Relaxed structures from a DFT study of an O vacancy near the interface of amorphous HfO2 on amorphous InGaZnO4

They can include metastable forms and reference structures, such as a clean host or a free molecule. Learned potentials proposed many of the starting structures, and made any amorphous part.

A periodic cell (Ga40Hf80In40O319Zn40), relaxed in HSE06:
519
Lattice="11 11 0 -11 11 0 0 0 26.3517" pbc="T T T"
O -4.94 8.422 0.109
O 6.07 8.414 0.113
O -3.094 12.081 0.06
O 7.922 12.081 0.058
In -9.293 9.307 0.229
In 1.733 9.32 0.24
O 4.363 5.735 0.435
O 4.375 16.733 0.419
O -5.84 11.102 0.489
O 5.203 11.093 0.479
Ga 0.87 4.317 0.718
O -7.564 8.305 0.665
O 3.445 8.286 0.671
Ga 0.882 15.301 0.717
In -1.397 2.104 0.929
O -0.602 5.601 0.863
In -1.406 13.113 0.918
O -0.555 16.645 0.926
Zn -5.723 13.041 0.997
Zn 5.266 13.03 1.028
O 0.203 7.971 1.119
O 0.189 19.031 1.127
O -3.321 9.795 1.512
O 7.667 9.797 1.52
Zn -4.034 7.488 1.591
Zn 6.99 7.487 1.595
O -3.813 5.408 1.696
In -9.018 12.04 1.73
O -3.804 16.413 1.692
In -6.193 9.586 1.829
In 4.871 9.565 1.816
In -1.287 9.524 1.869
O -10.218 10.348 1.93
O 0.758 10.287 1.857
In 1.91 12.025 1.916
In -1.295 20.58 1.899
O 0.797 2.793 1.996
O 1.839 5.354 1.978
O 0.746 13.798 1.974
O 1.866 16.307 1.975
Zn -3.717 11.596 2.068
Zn 7.309 11.612 2.09
Ga -1.991 5.499 2.194
In 3.645 6.601 2.212
O 3.666 13.14 2.217
O -7.322 13.16 2.185
Ga -2 16.507 2.249
In 3.654 17.575 2.183
O -2.225 7.442 2.297
O -2.203 18.45 2.321
O -4.373 13.413 2.39
O 6.639 13.409 2.41
Ga 0.622 17.699 2.383
Ga 0.654 6.763 2.454
O -1.736 3.646 2.605
O -1.745 14.664 2.626
O 9.32 11.813 2.656
O -1.737 11.872 2.674
O 5.368 7.746 2.782
O -5.662 7.766 2.771
O 3.226 10.433 2.821
Zn 2.95 3.768 2.904
O -7.867 10.495 2.878
Zn 2.992 14.766 2.924
Zn -4.793 15.211 2.937
Zn 6.237 15.201 2.979
O 1.995 18.724 3.045
O 1.99 7.815 3.109
O -5.166 10.839 3.386
O 5.885 10.832 3.406
O 4.501 4.883 3.458
Ga -9.4 9.454 3.505
O 4.524 15.908 3.479
O -0.546 5.932 3.611
Ga 1.653 9.609 3.564
O -0.522 16.909 3.635
Zn 4.267 11.909 3.717
Zn -6.756 11.959 3.721
In 0.108 3.868 3.792
Zn -2.821 13.453 3.849
In 0.125 14.832 3.784
O -0.713 9.281 3.924
Zn 8.232 13.461 3.937
O -0.58 20.259 3.916
O 1.226 11.594 4.096
O -3.36 5.996 4.542
In -1.903 7.592 4.51
O -3.323 16.993 4.534
In -1.846 18.59 4.521
O 1.989 4.021 4.582
In -0.804 11.353 4.596
In 10.377 11.409 4.619
O 2.01 14.996 4.592
In -5.227 7.196 4.739
In 5.812 7.21 4.755
Ga -4.173 10.383 4.841
Ga 6.914 10.392 4.839
O 3.697 6.84 4.94
O 3.663 17.872 4.947
O -3.733 8.652 4.972
O 7.331 8.653 4.963
O -4.2 14.29 5.026
O 6.773 14.298 5.041
O -0.921 2.803 5.211
O -2.827 11.66 5.234
O 8.263 11.663 5.238
O -0.785 13.636 5.187
O -8.953 9.479 5.33
O 2.065 9.424 5.416
O 3.758 12.662 5.405
O -7.264 12.774 5.377
In 3.644 4.837 5.539
In 3.619 15.882 5.555
Ga -3.755 4.838 5.915
Ga -3.732 15.827 5.896
In -9.06 11.67 6.021
Ga 3.012 8.021 6.119
Ga -8.03 8.08 6.1
In 2.021 11.604 6.083
Zn -5.562 13.185 6.058
Zn 5.438 13.16 6.065
O -5.381 5.644 6.312
O -5.046 11.109 6.306
O 6.024 11.08 6.319
O -5.353 16.63 6.301
O -1.094 7.498 6.456
O -0.04 10.729 6.493
O -1.114 18.467 6.483
O -0.104 21.649 6.588
O -6.285 8.511 6.709
O 4.769 8.477 6.7
Zn 0.382 8.78 6.757
Ga -0.362 14.041 6.939
Zn 0.323 19.763 6.853
Ga -0.411 3.081 6.965
Ga -3.27 11.977 7.081
Ga 7.751 11.974 7.087
O -2.693 4.912 7.42
O 1.826 7.436 7.373
Ga -6.171 10.189 7.445
Ga 4.889 10.152 7.448
O 0.062 15.753 7.443
O -2.686 15.881 7.416
O 1.796 18.452 7.35
O 0.052 4.782 7.471
O 0.931 1.928 7.622
O 3.292 4.527 7.558
Ga -1.258 6.106 7.599
O -7.928 10.721 7.65
O 0.999 12.909 7.59
O 3.276 15.533 7.566
Ga -1.257 17.069 7.613
Zn -5.496 7.007 7.727
Zn 5.543 6.965 7.735
O 3.137 10.691 7.684
O -4.528 13.249 7.7
O 6.463 13.239 7.705
O -1.834 2.178 7.79
O -1.807 13.162 7.76
Zn 1.738 5.617 8.081
O -2.564 10.596 8.07
O 8.419 10.62 8.142
Zn 1.729 16.632 8.087
In -0.619 11.374 8.426
In 10.371 11.386 8.478
O -3.856 7.313 8.687
O 7.171 7.283 8.708
O 0.579 9.53 8.835
In -3.229 3.463 8.932
In -3.207 14.446 8.933
O 0.576 20.516 8.899
O -5.296 10.429 9.014
O 5.718 10.402 9.038
Zn 2.001 2.271 9.153
Ga -8.647 10.016 9.233
Ga 2.363 9.993 9.24
Zn 2.022 13.26 9.153
Ga 4.19 4.537 9.254
O 4.498 6.437 9.264
O -0.794 6.688 9.343
In -3.486 9.219 9.265
In 7.532 9.192 9.287
Ga 4.182 15.548 9.258
O 4.478 17.456 9.262
Zn -5.516 12.396 9.449
Zn 5.487 12.385 9.441
O -0.768 17.656 9.351
O -7.087 13.69 9.538
O 3.923 13.693 9.541
O -7.406 8.919 10.013
O 3.605 8.898 10.015
O -4.91 15.476 10.005
O 6.08 15.502 9.994
O 2.383 5.4 10.107
Ga -0.132 8.341 10.073
O 2.379 16.399 10.107
Ga -0.119 19.314 10.114
O -8.867 11.482 10.268
O 2.145 11.467 10.262
O -3.835 12.948 10.287
O 7.142 12.977 10.3
O -0.913 11.909 10.385
O 10.063 11.922 10.434
In -4.699 6.615 10.54
Ga 3.135 7.133 10.547
O -2.032 3.973 10.623
In 6.307 6.594 10.557
O -1.759 9.041 10.598
O -2.019 14.957 10.623
Ga 3.133 18.144 10.553
O -1.75 20.001 10.623
Ga -1.405 5.695 10.791
Ga -1.404 16.682 10.801
O 1.336 2.76 10.947
O 1.351 13.75 10.941
O 1.361 7.894 11.067
O -4.555 8.792 11.077
O 6.451 8.77 11.093
Ga -6.127 9.848 11.108
Ga 4.885 9.835 11.103
O 1.374 18.867 11.104
O -5.992 11.672 11.295
O 5.015 11.661 11.293
In -2.669 11.677 11.37
In 8.285 11.683 11.378
Zn 0.642 11.623 11.545
Ga 1.686 4.414 11.628
O -2.856 6.448 11.611
Zn -10.364 11.612 11.56
In -7.64 12.852 11.56
In 3.373 12.85 11.561
Ga 1.686 15.406 11.627
O -2.851 17.427 11.63
Zn -4.23 14.361 11.697
Zn 6.77 14.379 11.701
O -0.023 5.209 11.899
O -6.475 6.739 11.873
O 4.525 6.73 11.873
O -0.022 16.199 11.912
O 3.469 3.92 12.149
O 3.471 14.923 12.148
In -1.148 3.24 12.465
In -2.437 8.458 12.536
In -1.153 14.247 12.488
O 0.283 9.96 12.556
In -2.432 19.45 12.558
O 0.282 20.948 12.567
O -6.786 9.42 12.793
O 4.217 9.416 12.79
Ga 4.446 5.221 12.89
Ga 1.035 8.33 12.949
O -3.073 13.176 12.893
O 7.923 13.179 12.901
Ga 4.443 16.229 12.889
O -2.93 10.515 13.011
O 8.053 10.511 13.016
Ga 1.04 19.323 12.976
O -0.227 1.575 13.201
O -0.227 12.572 13.188
O -4.832 15.529 13.157
O 6.166 15.538 13.153
O -0.631 7.493 13.342
O -8.371 12.03 13.316
O 2.635 12.032 13.314
O 1.992 6.709 13.442
O -0.626 18.483 13.363
Zn -5.489 8.274 13.497
Zn 5.515 8.274 13.497
O 1.996 17.698 13.468
O 1.156 3.929 13.591
O 1.157 14.92 13.595
Zn -3.26 5.809 13.711
Zn -3.261 16.802 13.723
O -3.785 7.648 13.832
O 7.215 7.641 13.847
O -1.622 4.615 13.982
Zn -0.717 10.731 13.95
Zn 10.285 10.734 13.954
O -1.623 15.615 14.001
Hf 0.213 5.737 14.117
Zn -7.747 10.337 14.149
Zn 3.253 10.335 14.142
Hf 0.219 16.727 14.135
Hf 1.427 2.136 14.462
Hf 1.429 13.127 14.465
Hf -3.578 11.976 14.627
Hf 7.421 11.975 14.628
O 4.246 5.524 14.716
O 1.834 8.864 14.737
O 4.248 16.522 14.718
O 1.838 19.859 14.749
O -5.344 13.267 15.084
O 5.654 13.265 15.084
Hf 2.976 7.152 15.258
O -6.292 8.213 15.332
O 4.708 8.213 15.332
Hf 2.981 18.143 15.274
O -2.032 10.896 15.379
O 8.968 10.894 15.379
Hf -5.343 15.245 15.405
Hf 5.662 15.244 15.401
O -10.33 11.321 15.513
O 0.667 11.322 15.509
O -3.661 5.199 15.663
O -4.91 10.837 15.723
O 6.089 10.836 15.727
O -2.562 13.363 15.716
O 8.441 13.363 15.715
O -3.664 16.198 15.68
O 1.638 5.68 15.814
O -8.123 13.624 15.847
O 2.876 13.62 15.848
O 1.643 16.666 15.835
O 0.104 2.794 15.938
O -0.805 6.019 15.903
O 0.099 13.796 15.938
O -0.801 17.013 15.919
O -7.653 10.745 16.056
O 3.343 10.746 16.052
Hf -1.821 4.279 16.184
Hf -1.82 15.275 16.201
Hf -6.477 12.267 16.527
Hf 4.524 12.263 16.529
Hf -0.996 1.162 16.566
Hf -0.997 12.162 16.569
Hf -9.691 9.741 16.716
Hf 1.314 9.742 16.712
Hf -5.16 9.043 16.777
Hf 5.842 9.039 16.777
O -3.487 8.049 16.937
O 7.516 8.046 16.941
O 2.401 7.864 17.132
O -0.195 8.264 17.129
O 2.4 18.862 17.142
O -0.194 19.261 17.137
O -5.616 15.29 17.342
O 5.392 15.294 17.339
Hf 0.594 6.413 17.431
Hf 0.595 17.41 17.448
Hf 1.76 3.351 17.479
Hf 1.763 14.353 17.48
O -0.12 4.345 17.645
O -0.119 15.339 17.658
O -0.514 10.607 17.807
O 10.483 10.607 17.809
O -5.905 7.416 17.916
O 5.098 7.415 17.92
O -2.693 4.624 17.952
O -5.15 12.474 18.042
O 5.853 12.476 18.043
O -2.692 15.62 17.97
Hf -1.955 8.756 18.135
Hf -1.956 19.752 18.14
Hf -4.256 6.114 18.158
Hf -4.253 17.11 18.161
O -1.665 1.975 18.293
O -1.662 12.976 18.297
O -7.529 13.283 18.259
O 3.477 13.285 18.259
O -8.742 10.266 18.353
O 2.261 10.265 18.352
O 2.1 5.15 18.543
O -5.897 9.926 18.517
O 5.104 9.928 18.514
O -3.038 10.402 18.555
O 7.963 10.4 18.557
O 2.101 16.148 18.554
O 1.034 1.988 18.666
O 1.04 12.984 18.663
Hf -7.457 8.506 19.012
Hf 3.548 8.506 19.014
O -2.872 7.19 19.203
Hf -5.782 14.213 19.152
Hf 5.221 14.217 19.152
O -2.872 18.186 19.209
Hf -1.177 3.77 19.289
O -0.409 6.145 19.314
Hf -1.17 14.766 19.306
O -0.411 17.136 19.326
Hf -1.319 11.404 19.638
Hf 9.676 11.408 19.636
O -5.162 5.297 19.702
O 1.674 7.776 19.689
Hf -4.684 11.252 19.742
Hf 6.316 11.255 19.742
Hf -8.44 11.844 19.681
Hf 2.564 11.844 19.68
O -5.155 16.29 19.707
O 1.669 18.773 19.693
O -1.01 8.986 19.962
O -1.013 19.978 19.968
O -4.162 13.504 20.172
O 6.84 13.51 20.174
Hf 1.378 5.773 20.361
O -6.442 12.275 20.368
O 4.562 12.273 20.37
Hf 1.378 16.768 20.373
O -2.364 4.771 20.526
O -8.003 9.924 20.614
O 3.003 9.925 20.614
O -10.475 11.175 20.609
O 0.534 11.173 20.611
O -2.353 15.766 20.553
O -1.296 2.195 20.738
O 0.415 4.041 20.713
O -6.738 7.599 20.66
O 4.266 7.598 20.661
O -1.279 13.183 20.743
O 0.423 15.034 20.727
O -6.82 14.829 20.797
O 4.178 14.827 20.793
Hf -1.74 6.674 20.906
O -2.887 11.167 20.915
O 8.111 11.169 20.916
Hf -1.743 17.679 20.918
Hf 0.805 9.126 21.033
Hf 0.802 20.126 21.035
O -5.003 9.918 21.436
O 5.994 9.922 21.437
O -8.726 13.001 21.383
O 2.283 12.997 21.385
Hf 4.673 5.724 21.594
Hf 4.674 16.719 21.59
Hf -3.466 3.553 21.74
O 0.165 7.029 21.739
Hf -3.489 14.554 21.738
O 0.162 18.028 21.747
Hf 0.378 2.244 21.851
O -3.071 7.826 21.865
Hf 0.391 13.231 21.864
O -3.084 18.829 21.868
O 2.547 5.925 21.974
O 2.547 16.928 21.983
Hf -6.806 9.217 22.241
O -4.488 5.214 22.282
Hf 4.192 9.226 22.252
Hf -6.874 13.332 22.316
Hf 4.135 13.327 22.318
O -4.49 16.22 22.293
Hf -3.089 9.776 22.384
Hf 7.902 9.779 22.385
O 2.087 8.685 22.597
O -0.919 9.555 22.569
O 2.083 19.685 22.6
O -0.925 20.553 22.572
O -2.051 5.623 22.844
O -6.944 11.225 22.831
O 4.054 11.224 22.846
O -4.838 13.426 22.89
O 6.173 13.435 22.889
O -2.052 16.652 22.871
O -5.903 7.385 23.084
O 5.094 7.393 23.09
O -2.262 2.886 23.23
O 4.147 4.283 23.217
O -2.278 13.891 23.22
O 4.152 15.284 23.21
O 0.588 0.826 23.434
Hf 1.543 6.958 23.436
O 0.613 11.814 23.449
Hf 1.534 17.962 23.443
O 0.409 3.399 23.513
O 0.404 14.385 23.523
Hf -3.748 6.728 23.557
Hf -3.755 17.739 23.569
O -2.479 11.117 24.009
O 8.518 11.127 24.006
O -3.745 8.771 24.108
O 7.254 8.781 24.112
Hf -1.319 4.432 24.335
O -7.752 13.098 24.29
O 3.259 13.108 24.291
Hf -1.303 15.417 24.319
Hf -0.592 10.413 24.366
Hf 10.396 10.42 24.363
O -7.017 9.267 24.484
O 3.974 9.273 24.507
O 0.104 6.022 24.578
O -4.865 11.319 24.599
O 6.131 11.329 24.59
Hf -3.661 12.997 24.565
Hf 7.343 12.997 24.565
O 0.092 17.03 24.597
O 2.962 6.346 24.692
O 2.959 17.355 24.696
Hf -6.856 11.234 24.85
O -5.101 5.859 24.89
O 0.631 8.634 24.89
Hf 4.136 11.244 24.875
O -5.111 16.859 24.896
O 0.616 19.632 24.881
Hf 1.191 2.084 24.955
Hf 1.204 13.059 24.994
Hf 3.997 4.37 25.179
O -2.488 6.373 25.233
Hf 3.993 15.359 25.169
Hf -6.408 7.433 25.309
Hf 4.581 7.434 25.327
O -2.508 17.387 25.273
O -2.803 3.65 25.534
O -2.785 14.642 25.535
O -5.444 14.096 25.742
Hf -0.828 7.277 25.847
Hf -3.703 10.022 25.785
Hf 7.285 10.038 25.791
O 5.541 14.092 25.767
O -0.152 0.791 25.926
O -0.279 3.325 25.93
O -1.683 9.248 25.88
O -0.191 11.801 25.914
O -0.28 14.344 25.934
Hf -0.846 18.294 25.857
O -1.688 20.267 25.883
O 2.252 3.678 26.001
O 2.252 14.683 25.985
O -8.607 11.331 26.086
O 2.39 11.377 26.122
Zn -4.156 15.822 26.242
Zn -4.195 4.799 26.259
